Relaxed structures: Pm-3m PbTiO3(100) on C2/c Ba2ZnO3(001)

4 cells of PbTiO3(100) on 2 of Ba2ZnO3(001), with [011] along [100]; the film is strained by +4.4% and +1.9% in the plane and −2.0% along its normal. The learned potential PET-MAD placed the film on the substrate, for up to three pairs of terminations. DFT then relaxed up to 6 Å on each side of the interface, with the rest of the substrate held and the rest of the film rigid, and the same atoms of each slab alone.

The interface (24 Ba, 96 O, 20 Pb, 20 Ti and 12 Zn atoms), relaxed in r2SCAN+rVV10:
172
Lattice="5.8028 0 0 0 11.3282 0 0 0 50.4" pbc="T T F"
O 0.705 4.355 6.826
O 3.606 10.02 6.826
Ba 3.178 4.28 7.141
Ba 0.277 9.944 7.141
O 2.915 1.947 7.99
O 0.014 7.611 7.99
Zn 3.253 0.021 8.159
Ba 0.329 2.322 8.201
Zn 0.351 5.685 8.159
Ba 3.23 7.986 8.201
O 4.865 4.572 9.319
O 2.006 5.615 9.285
O 1.963 10.236 9.319
O 4.907 11.279 9.285
Zn 3.605 5.649 10.404
Zn 0.703 11.313 10.404
Ba 3.586 2.306 10.589
Ba 0.684 7.97 10.589
O 0.956 1.919 10.801
O 3.857 7.583 10.801
Ba 0.692 4.479 11.511
Ba 3.593 10.143 11.511
O 3.439 4.546 12.045
O 0.537 10.21 12.045
O 3.748 1.118 12.907
O 0.846 6.782 12.907
Ba 0.7 1.177 13.42
Ba 3.602 6.841 13.42
O 0.402 3.725 14.143
O 3.303 9.389 14.143
Ba 3.605 3.339 14.39
Ba 0.704 9.003 14.39
Zn 0.693 5.641 14.523
Zn 3.594 11.305 14.523
O 2.332 1.077 15.61
O 2.332 5.631 15.61
O 5.234 6.741 15.61
O 5.234 11.295 15.61
Zn 3.972 5.641 16.697
Zn 1.07 11.305 16.697
Ba 1.06 3.339 16.829
Ba 3.961 9.003 16.829
O 4.263 3.725 17.077
O 1.361 9.389 17.077
Ba 3.964 1.177 17.8
Ba 1.063 6.841 17.8
O 0.917 1.118 18.312
O 3.818 6.782 18.312
O 1.226 4.546 19.174
O 4.127 10.21 19.174
Ba 4.096 4.409 19.711
Ba 1.021 10.161 19.671
O 3.616 1.919 20.309
Ba 1.132 2.387 20.639
O 0.937 7.582 20.564
Ba 3.781 7.974 20.659
Zn 3.96 0.086 20.813
Zn 1.219 5.66 20.778
O 5.681 0.348 21.762
O 0.026 4.624 21.892
O 2.767 5.151 21.898
O 2.678 10.295 21.871
Zn 4.411 5.444 22.861
Zn 1.258 11.094 22.913
O 4.176 7.346 23.221
Ba 0.836 7.495 23.339
Ba 4.813 1.557 23.962
Ba 1.864 4.123 24.092
O 2.137 1.21 24.161
Ba 3.413 9.625 24.25
O 0.322 9.879 24.221
O 4.877 4.056 24.315
O 1.818 8.072 25.751
Ti 2.134 1.429 26.087
O 0.693 2.504 26.129
Ti 4.994 4.273 26.139
O 3.515 5.443 26.085
Ti 0.105 9.905 26.133
O 4.636 11.135 26.106
O 3.59 2.585 26.177
O 0.66 5.301 26.189
O 4.612 8.293 26.24
O 1.674 10.924 26.301
Ti 3.159 7.204 26.496
Pb 2.015 4.309 28.015
Pb 5.022 1.521 28.068
O 2.583 1.173 28.199
O 5.229 3.953 28.167
O 2.558 6.926 28.215
O 0.17 9.601 28.167
Pb 0.051 7.212 28.309
Pb 2.628 10.114 28.308
O 0.99 5.421 29.998
O 4.26 11.116 30.047
Ti 2.457 1.489 30.118
O 1.069 2.632 30.119
Ti 5.316 4.227 30.091
O 4.149 8.273 30.115
Ti 5.616 9.914 30.115
O 3.954 2.653 30.193
O 3.95 5.483 30.197
Ti 2.75 7.084 30.181
O 1.226 8.242 30.214
O 1.317 11.071 30.199
O 2.601 1.279 32.051
Pb 5.502 1.279 32.051
Pb 2.601 4.111 32.051
O 5.502 4.111 32.051
O 2.601 6.943 32.051
Pb 5.502 6.943 32.051
Pb 2.601 9.775 32.051
O 5.502 9.775 32.051
Ti 2.601 1.279 33.976
O 1.15 2.695 33.976
O 4.051 2.695 33.976
Ti 5.502 4.111 33.976
O 1.15 5.527 33.976
O 4.051 5.527 33.976
Ti 2.601 6.943 33.976
O 1.15 8.359 33.976
O 4.051 8.359 33.976
Ti 5.502 9.775 33.976
O 1.15 11.191 33.976
O 4.051 11.191 33.976
O 2.601 1.279 35.901
Pb 5.502 1.279 35.901
Pb 2.601 4.111 35.901
O 5.502 4.111 35.901
O 2.601 6.943 35.901
Pb 5.502 6.943 35.901
Pb 2.601 9.775 35.901
O 5.502 9.775 35.901
Ti 2.601 1.279 37.826
O 1.15 2.695 37.826
O 4.051 2.695 37.826
Ti 5.502 4.111 37.826
O 1.15 5.527 37.826
O 4.051 5.527 37.826
Ti 2.601 6.943 37.826
O 1.15 8.359 37.826
O 4.051 8.359 37.826
Ti 5.502 9.775 37.826
O 1.15 11.191 37.826
O 4.051 11.191 37.826
Pb 0.022 1.282 39.696
Pb 2.923 4.114 39.696
Pb 0.022 6.946 39.696
Pb 2.923 9.778 39.696
O 2.482 1.278 39.75
O 5.383 4.11 39.75
O 2.482 6.942 39.75
O 5.383 9.774 39.75
Ti 2.802 1.276 41.735
O 1.036 2.648 41.702
O 3.938 2.74 41.706
Ti 5.704 4.108 41.735
O 3.938 5.481 41.702
O 1.036 5.572 41.706
Ti 2.802 6.94 41.735
O 1.036 8.313 41.702
O 3.938 8.404 41.706
Ti 5.704 9.773 41.735
O 3.938 11.145 41.702
O 1.036 11.236 41.706
Pb 0.224 1.272 43.504
Pb 3.125 4.104 43.504
Pb 0.224 6.936 43.504
Pb 3.125 9.768 43.504
O 2.462 1.279 43.562
O 5.364 4.111 43.562
O 2.462 6.943 43.562
O 5.364 9.775 43.562

The strained slab of Pm-3m PbTiO3(100) alone (60 O, 20 Pb and 20 Ti atoms), relaxed in r2SCAN+rVV10:
100
Lattice="5.8028 0 0 0 11.3282 0 0 0 30.72" pbc="T T F"
O 4.813 5.132 6.561
O 1.913 5.93 6.557
O 1.411 2.738 6.675
O 4.31 8.325 6.676
O 4.087 2.448 6.849
O 1.184 8.614 6.85
O 3.973 11.105 6.843
O 1.073 11.284 6.843
Ti 2.498 1.107 7.02
Ti 5.502 3.536 6.968
Ti 2.599 7.526 6.967
Ti 5.399 9.957 7.02
Pb 2.688 4.322 7.979
Pb 5.586 6.744 7.981
O 2.627 1.233 8.803
O 5.662 3.919 8.785
O 2.761 7.139 8.785
O 5.529 9.828 8.803
Pb 5.284 1.198 9.101
Pb 2.38 9.867 9.099
Ti 5.35 4.186 10.709
O 4.072 5.48 10.74
O 1.17 5.579 10.74
Ti 2.446 6.878 10.709
O 4.131 11.148 10.726
O 1.231 11.24 10.726
Ti 2.444 1.416 10.794
O 4.142 2.648 10.756
O 1.187 2.684 10.835
O 1.241 8.411 10.754
O 4.089 8.376 10.835
Ti 5.343 9.647 10.793
O 2.6 1.283 12.664
Pb 5.502 1.283 12.664
Pb 2.6 4.115 12.664
O 5.502 4.115 12.664
O 2.6 6.947 12.664
Pb 5.502 6.947 12.664
Pb 2.6 9.779 12.664
O 5.502 9.779 12.664
Ti 2.6 1.283 14.589
O 1.149 2.699 14.589
O 4.051 2.699 14.589
Ti 5.502 4.115 14.589
O 1.149 5.531 14.589
O 4.051 5.531 14.589
Ti 2.6 6.947 14.589
O 1.149 8.363 14.589
O 4.051 8.363 14.589
Ti 5.502 9.779 14.589
O 1.149 11.195 14.589
O 4.051 11.195 14.589
O 2.6 1.283 16.514
Pb 5.502 1.283 16.514
Pb 2.6 4.115 16.514
O 5.502 4.115 16.514
O 2.6 6.947 16.514
Pb 5.502 6.947 16.514
Pb 2.6 9.779 16.514
O 5.502 9.779 16.514
Ti 2.6 1.283 18.439
O 1.149 2.699 18.439
O 4.051 2.699 18.439
Ti 5.502 4.115 18.439
O 1.149 5.531 18.439
O 4.051 5.531 18.439
Ti 2.6 6.947 18.439
O 1.149 8.363 18.439
O 4.051 8.363 18.439
Ti 5.502 9.779 18.439
O 1.149 11.195 18.439
O 4.051 11.195 18.439
Pb 0.021 1.286 20.309
Pb 2.923 4.118 20.309
Pb 0.021 6.95 20.309
Pb 2.923 9.782 20.309
O 2.481 1.282 20.363
O 5.382 4.114 20.363
O 2.481 6.946 20.363
O 5.382 9.778 20.363
Ti 2.801 1.28 22.348
O 1.036 2.652 22.315
O 3.937 2.743 22.318
Ti 5.703 4.112 22.348
O 3.937 5.484 22.315
O 1.036 5.575 22.318
Ti 2.801 6.944 22.348
O 1.036 8.316 22.315
O 3.937 8.407 22.318
Ti 5.703 9.776 22.348
O 3.937 11.149 22.315
O 1.036 11.239 22.318
Pb 0.223 1.275 24.117
Pb 3.125 4.107 24.117
Pb 0.223 6.939 24.117
Pb 3.125 9.771 24.117
O 2.462 1.283 24.174
O 5.363 4.115 24.174
O 2.462 6.947 24.174
O 5.363 9.779 24.174

The interface (24 Ba, 96 O, 20 Pb, 20 Ti and 12 Zn atoms), relaxed in r2SCAN+rVV10:
172
Lattice="5.8028 0 0 0 11.3282 0 0 0 50.4" pbc="T T F"
O 0.705 4.355 6.699
O 3.606 10.02 6.699
Ba 3.178 4.28 7.015
Ba 0.277 9.944 7.015
O 2.915 1.947 7.863
O 0.014 7.611 7.863
Zn 3.253 0.021 8.032
Zn 0.351 5.685 8.032
Ba 0.329 2.322 8.074
Ba 3.23 7.986 8.074
O 4.865 4.572 9.192
O 2.006 5.615 9.158
O 1.963 10.236 9.192
O 4.907 11.279 9.158
Zn 3.605 5.649 10.277
Zn 0.703 11.313 10.277
Ba 3.586 2.306 10.462
Ba 0.684 7.97 10.462
O 0.956 1.919 10.674
O 3.857 7.583 10.674
Ba 0.692 4.479 11.384
Ba 3.593 10.143 11.384
O 3.439 4.546 11.919
O 0.537 10.21 11.919
O 3.748 1.118 12.781
O 0.846 6.782 12.781
Ba 0.7 1.177 13.293
Ba 3.602 6.841 13.293
O 0.402 3.725 14.016
O 3.303 9.389 14.016
Ba 3.605 3.339 14.264
Ba 0.704 9.003 14.264
Zn 0.693 5.641 14.396
Zn 3.594 11.305 14.396
O 2.332 1.077 15.483
O 2.332 5.631 15.483
O 5.234 6.741 15.483
O 5.234 11.295 15.483
Zn 3.972 5.641 16.57
Zn 1.07 11.305 16.57
Ba 1.06 3.339 16.703
Ba 3.961 9.003 16.703
O 4.263 3.725 16.95
O 1.361 9.389 16.95
Ba 3.964 1.177 17.673
Ba 1.063 6.841 17.673
O 0.917 1.118 18.186
O 3.818 6.782 18.186
O 1.226 4.546 19.047
O 4.127 10.21 19.047
Ba 3.981 4.496 19.575
Ba 1.04 10.155 19.574
O 3.738 1.926 20.293
O 0.775 7.584 20.302
Ba 1.116 2.333 20.51
Ba 3.913 7.993 20.513
Zn 1.05 5.647 20.681
Zn 3.959 11.316 20.69
O 2.676 10.22 21.73
O 5.599 4.559 21.768
O 2.636 5.618 21.81
O 5.533 11.287 21.861
Zn 4.312 5.704 22.841
Zn 1.437 0.05 22.854
Ba 4.399 2.273 22.893
Ba 1.284 7.923 22.894
O 1.82 1.95 23.072
O 4.552 7.621 23.069
Ba 1.502 4.264 24.06
Ba 4.156 9.92 24.054
O 4.114 4.398 24.262
O 1.33 10.052 24.259
Pb 4.872 5.346 26.205
Pb 0.686 11.01 26.237
O 3.002 0.043 26.35
O 5.561 2.896 26.362
O 2.564 5.737 26.351
O 0.023 8.573 26.399
Pb 3.159 2.365 26.532
Pb 2.398 8.058 26.556
O 1.418 1.488 28.209
Ti 0.039 2.648 28.182
O 4.002 4.282 28.152
O 4.154 7.141 28.214
Ti 5.532 8.3 28.207
O 1.581 9.947 28.174
O 4.23 1.468 28.319
Ti 2.508 5.434 28.27
O 1.351 7.137 28.333
Ti 3.079 11.098 28.277
O 1.137 4.269 28.354
O 4.438 9.928 28.37
O 2.779 0.033 30.196
Pb 2.973 2.568 30.245
O 5.558 2.884 30.195
Pb 5.501 5.384 30.228
O 2.797 5.685 30.195
O 0.016 8.547 30.202
Pb 0.09 11.059 30.229
Pb 2.609 8.229 30.253
O 1.339 1.358 32.12
O 4.24 1.358 32.12
Ti 5.691 2.774 32.12
O 1.339 4.19 32.12
O 4.24 4.19 32.12
Ti 2.789 5.606 32.12
O 1.339 7.022 32.12
O 4.24 7.022 32.12
Ti 5.691 8.438 32.12
O 1.339 9.854 32.12
O 4.24 9.854 32.12
Ti 2.789 11.27 32.12
Pb 2.789 2.774 34.045
O 5.691 2.774 34.045
O 2.789 5.606 34.045
Pb 5.691 5.606 34.045
Pb 2.789 8.438 34.045
O 5.691 8.438 34.045
O 2.789 11.27 34.045
Pb 5.691 11.27 34.045
O 1.339 1.358 35.97
O 4.24 1.358 35.97
Ti 5.691 2.774 35.97
O 1.339 4.19 35.97
O 4.24 4.19 35.97
Ti 2.789 5.606 35.97
O 1.339 7.022 35.97
O 4.24 7.022 35.97
Ti 5.691 8.438 35.97
O 1.339 9.854 35.97
O 4.24 9.854 35.97
Ti 2.789 11.27 35.97
Pb 2.789 2.774 37.894
O 5.691 2.774 37.894
O 2.789 5.606 37.894
Pb 5.691 5.606 37.894
Pb 2.789 8.438 37.894
O 5.691 8.438 37.894
O 2.789 11.27 37.894
Pb 5.691 11.27 37.894
O 1.418 1.346 39.794
O 4.319 1.362 39.797
Ti 5.504 2.775 39.784
O 1.418 4.194 39.797
O 4.319 4.178 39.794
Ti 2.603 5.607 39.784
O 1.418 7.01 39.794
O 4.319 7.026 39.797
Ti 5.504 8.439 39.784
O 4.319 9.842 39.794
O 1.418 9.858 39.797
Ti 2.603 11.271 39.784
O 0.001 2.768 41.76
O 2.903 5.6 41.76
O 0.001 8.432 41.76
O 2.903 11.264 41.76
Pb 2.515 2.777 41.913
Pb 5.416 5.609 41.913
Pb 2.515 8.441 41.913
Pb 5.416 11.274 41.913
Ti 5.502 2.775 43.552
Ti 2.601 5.607 43.552
Ti 5.502 8.439 43.552
Ti 2.601 11.271 43.552
O 1.441 1.339 43.68
O 4.342 1.373 43.679
O 1.441 4.205 43.679
O 4.342 4.17 43.68
O 1.441 7.003 43.68
O 4.342 7.037 43.679
O 4.342 9.835 43.68
O 1.441 9.87 43.679

The strained slab of Pm-3m PbTiO3(100) alone (60 O, 20 Pb and 20 Ti atoms), relaxed in r2SCAN+rVV10:
100
Lattice="5.8028 0 0 0 11.3282 0 0 0 30.72" pbc="T T F"
Pb 0.39 0.097 6.742
O 2.66 0.198 6.718
O 5.558 2.518 6.717
Pb 3.29 2.615 6.741
Pb 0.392 5.761 6.741
O 2.66 5.861 6.717
O 5.559 8.183 6.718
Pb 3.292 8.279 6.74
Ti 0.091 2.805 8.542
O 1.349 4.144 8.484
O 4.251 4.233 8.488
Ti 2.995 5.576 8.543
Ti 0.093 8.469 8.543
O 1.351 9.808 8.486
O 4.252 9.898 8.488
Ti 2.995 11.239 8.542
O 1.116 1.238 8.65
O 4.018 1.476 8.652
O 1.118 6.902 8.651
O 4.017 7.14 8.652
O 5.581 2.796 10.517
O 2.677 5.578 10.516
O 5.58 8.46 10.516
O 2.678 11.243 10.516
Pb 3.094 2.763 10.573
Pb 0.193 5.629 10.574
Pb 3.095 8.429 10.574
Pb 0.194 11.296 10.573
O 1.34 1.358 12.443
O 4.242 1.358 12.443
Ti 5.692 2.774 12.443
O 1.34 4.19 12.443
O 4.242 4.19 12.443
Ti 2.791 5.606 12.443
O 1.34 7.022 12.443
O 4.242 7.022 12.443
Ti 5.692 8.438 12.443
O 1.34 9.854 12.443
O 4.242 9.854 12.443
Ti 2.791 11.271 12.443
Pb 2.791 2.774 14.368
O 5.692 2.774 14.368
O 2.791 5.606 14.368
Pb 5.692 5.606 14.368
Pb 2.791 8.438 14.368
O 5.692 8.438 14.368
O 2.791 11.271 14.368
Pb 5.692 11.271 14.368
O 1.34 1.358 16.293
O 4.242 1.358 16.293
Ti 5.692 2.774 16.293
O 1.34 4.19 16.293
O 4.242 4.19 16.293
Ti 2.791 5.606 16.293
O 1.34 7.022 16.293
O 4.242 7.022 16.293
Ti 5.692 8.438 16.293
O 1.34 9.854 16.293
O 4.242 9.854 16.293
Ti 2.791 11.271 16.293
Pb 2.791 2.774 18.218
O 5.692 2.774 18.218
O 2.791 5.606 18.218
Pb 5.692 5.606 18.218
Pb 2.791 8.438 18.218
O 5.692 8.438 18.218
O 2.791 11.271 18.218
Pb 5.692 11.271 18.218
O 1.419 1.346 20.118
O 4.321 1.363 20.12
Ti 5.505 2.775 20.107
O 1.419 4.195 20.12
O 4.321 4.178 20.118
Ti 2.604 5.607 20.107
O 1.419 7.01 20.118
O 4.321 7.027 20.12
Ti 5.505 8.439 20.107
O 4.321 9.842 20.118
O 1.419 9.859 20.12
Ti 2.604 11.271 20.107
O 0.003 2.768 22.084
O 2.904 5.6 22.084
O 0.003 8.432 22.084
O 2.904 11.264 22.084
Pb 2.516 2.778 22.236
Pb 5.418 5.61 22.236
Pb 2.516 8.442 22.236
Pb 5.418 11.274 22.236
Ti 5.504 2.776 23.876
Ti 2.602 5.608 23.876
Ti 5.504 8.44 23.876
Ti 2.602 11.272 23.876
O 1.442 1.339 24.003
O 4.344 1.374 24.003
O 1.442 4.206 24.003
O 4.344 4.171 24.003
O 1.442 7.003 24.003
O 4.344 7.038 24.003
O 4.344 9.835 24.003
O 1.442 9.87 24.003
